Relaxed structures: Im-3m Fe(110) on Fd-3m ZnAl2O4(110)

8 cells of Fe(110) on 1 of ZnAl2O4(110), with [001] along [1-10]; the film is strained by −0.2% and −0.2% in the plane and +0.2% along its normal. The learned potential PET-MAD placed the film on the substrate, for up to three pairs of terminations. DFT then relaxed up to 6 Å on each side of the interface, with the rest of the substrate held and the rest of the film rigid, and the same atoms of each slab alone.

The interface (Al28Fe48O56Zn14), relaxed in r2SCAN+rVV10:
146
Lattice="5.7 0 0 0 8.0611 0 0 0 46.08" pbc="T T F"
O 2.866 4.608 7.082
O 2.851 1.198 7.565
Al 2.853 3.015 7.613
Zn 2.852 5.989 8.39
O 1.526 2.832 8.839
O 4.173 2.827 8.847
O 1.37 7.19 8.836
O 4.332 7.191 8.839
Al 1.566 0.882 8.907
Al 4.135 0.881 8.912
Zn 5.697 3.913 8.971
O 0.002 0.923 9.897
Al 0.001 7.003 10.039
O 2.848 1.16 10.188
Al 2.848 3.041 10.306
O 2.85 4.896 10.344
O 0 5.151 10.345
Zn 0 1.968 11.61
Al 1.438 5.068 11.619
Al 4.261 5.068 11.618
O 1.243 6.94 11.623
O 4.456 6.94 11.624
O 1.558 3.135 11.651
O 4.139 3.135 11.652
Zn 2.85 7.971 11.689
O 2.85 4.924 12.888
O 0 5.153 12.888
Al 2.85 3.023 13.05
Al 0 7.053 13.05
O 0 0.893 13.212
O 2.85 1.122 13.212
Al 1.425 1.008 14.475
Al 4.275 1.008 14.475
O 1.587 2.908 14.475
O 4.113 2.908 14.475
Zn 0 4.03 14.475
Zn 2.85 6.046 14.475
O 1.263 7.168 14.475
O 4.437 7.168 14.475
O 0 0.893 15.738
O 2.85 1.122 15.738
Al 2.85 3.023 15.9
Al 0 7.053 15.9
O 2.85 4.924 16.062
O 0 5.153 16.062
Zn 2.85 0 17.325
Zn 0 2.015 17.325
O 1.587 3.137 17.325
O 4.113 3.137 17.325
Al 1.425 5.038 17.325
Al 4.275 5.038 17.325
O 1.263 6.939 17.325
O 4.437 6.939 17.325
O 2.85 4.924 18.588
O 0 5.153 18.588
Al 2.85 3.023 18.75
Al 0 7.053 18.75
O 0 0.893 18.912
O 2.85 1.122 18.912
Al 1.425 1.008 20.175
Al 4.275 1.008 20.175
O 1.587 2.908 20.175
O 4.113 2.908 20.175
Zn 0 4.03 20.175
Zn 2.85 6.046 20.175
O 1.263 7.168 20.175
O 4.437 7.168 20.175
O 0 0.893 21.438
O 2.85 1.122 21.438
Al 2.85 3.023 21.6
Al 0 7.053 21.6
O 2.85 4.924 21.762
O 0 5.153 21.762
Zn 0 2.014 23.023
O 1.574 3.137 22.979
O 4.126 3.137 22.979
Al 1.41 5.042 23.045
Al 4.29 5.041 23.045
O 1.245 6.925 23.048
O 4.455 6.925 23.048
Zn 2.85 7.978 22.953
Al 2.85 3.024 24.329
O 2.85 4.908 24.277
O 0 5.109 24.392
O 2.85 1.131 24.487
Al 0 6.985 24.585
O 0.001 0.919 24.65
Al 1.485 0.971 25.72
Al 4.215 0.971 25.719
O 1.556 2.873 25.733
O 4.145 2.874 25.732
Zn 2.85 6.13 25.8
O 1.319 7.252 25.854
O 4.382 7.252 25.854
Zn 0.001 4.098 26.278
Al 2.851 3.12 26.962
O 2.851 1.113 27.1
O 2.85 4.883 27.325
Fe 1.417 0.172 28.576
Fe 4.292 0.173 28.577
Fe 0.003 6.209 28.601
Fe 0.004 2.189 28.789
Fe 1.375 4.175 28.794
Fe 4.332 4.174 28.793
Fe 2.856 6.183 28.796
Fe 2.853 2.104 29.044
Fe 0.004 0.128 30.679
Fe 2.854 0.12 30.726
Fe 0.004 4.191 30.805
Fe 2.854 4.174 30.823
Fe 1.413 6.198 30.751
Fe 4.296 6.199 30.752
Fe 1.395 2.153 30.86
Fe 4.313 2.152 30.859
Fe 1.42 0.13 32.78
Fe 4.288 0.13 32.78
Fe 0.004 2.146 32.838
Fe 2.854 2.14 32.826
Fe 1.427 4.171 32.824
Fe 4.281 4.171 32.824
Fe 0.004 6.183 32.785
Fe 2.854 6.187 32.783
Fe 0.004 0.125 34.827
Fe 2.854 0.125 34.827
Fe 1.429 2.141 34.827
Fe 4.279 2.141 34.827
Fe 0.004 4.156 34.827
Fe 2.854 4.156 34.827
Fe 1.429 6.171 34.827
Fe 4.279 6.171 34.827
Fe 1.429 0.125 36.849
Fe 4.279 0.125 36.849
Fe 0.004 2.141 36.849
Fe 2.854 2.141 36.849
Fe 1.429 4.156 36.849
Fe 4.279 4.156 36.849
Fe 0.004 6.171 36.849
Fe 2.854 6.171 36.849
Fe 0.004 0.125 38.872
Fe 2.854 0.125 38.872
Fe 1.429 2.141 38.872
Fe 4.279 2.141 38.872
Fe 0.004 4.156 38.872
Fe 2.854 4.156 38.872
Fe 1.429 6.171 38.872
Fe 4.279 6.171 38.872

The strained slab of Im-3m Fe(110) alone (Fe48), relaxed in r2SCAN+rVV10:
48
Lattice="5.7 0 0 0 8.0611 0 0 0 24" pbc="T T F"
Fe 0.011 1.964 6.953
Fe 2.861 1.964 6.953
Fe 1.436 3.979 6.953
Fe 4.286 3.979 6.953
Fe 0.011 5.994 6.953
Fe 2.861 5.994 6.953
Fe 1.436 8.009 6.953
Fe 4.286 8.009 6.953
Fe 1.436 1.964 8.959
Fe 4.286 1.964 8.959
Fe 0.011 3.979 8.959
Fe 2.861 3.979 8.959
Fe 1.436 5.994 8.959
Fe 4.286 5.994 8.959
Fe 0.011 8.009 8.959
Fe 2.861 8.009 8.959
Fe 0.011 1.964 10.984
Fe 2.861 1.964 10.984
Fe 1.436 3.979 10.984
Fe 4.286 3.979 10.984
Fe 0.011 5.994 10.984
Fe 2.861 5.994 10.984
Fe 1.436 8.009 10.984
Fe 4.286 8.009 10.984
Fe 1.436 1.964 13.011
Fe 4.286 1.964 13.011
Fe 0.011 3.979 13.011
Fe 2.861 3.979 13.011
Fe 1.436 5.994 13.011
Fe 4.286 5.994 13.011
Fe 0.011 8.009 13.011
Fe 2.861 8.009 13.011
Fe 0.011 1.964 15.034
Fe 2.861 1.964 15.034
Fe 1.436 3.979 15.034
Fe 4.286 3.979 15.034
Fe 0.011 5.994 15.034
Fe 2.861 5.994 15.034
Fe 1.436 8.009 15.034
Fe 4.286 8.009 15.034
Fe 1.436 1.964 17.056
Fe 4.286 1.964 17.056
Fe 0.011 3.979 17.056
Fe 2.861 3.979 17.056
Fe 1.436 5.994 17.056
Fe 4.286 5.994 17.056
Fe 0.011 8.009 17.056
Fe 2.861 8.009 17.056
